Relaxed structures from a DFT study of gaseous RuO; name: ruthenium monoxide

They can include metastable forms and fragments. An ion may have rearranged or come apart. Learned potentials proposed many of the starting structures.

The neutral form of RuO (1 O and 1 Ru atoms, quintet), relaxed in ωB97X-D3(BJ):
2
pbc="F F F"
Ru 0.642 -0.209 -0.507
O -0.642 0.209 0.507

The cation of RuO (1 O and 1 Ru atoms, charge +1, doublet), relaxed in ωB97X-D3(BJ):
2
pbc="F F F"
Ru 0.606 -0.188 -0.475
O -0.606 0.188 0.475

The anion of RuO (1 O and 1 Ru atoms, charge -1, quartet), relaxed in ωB97X-D3(BJ):
2
pbc="F F F"
Ru 0.654 -0.225 -0.499
O -0.654 0.225 0.499
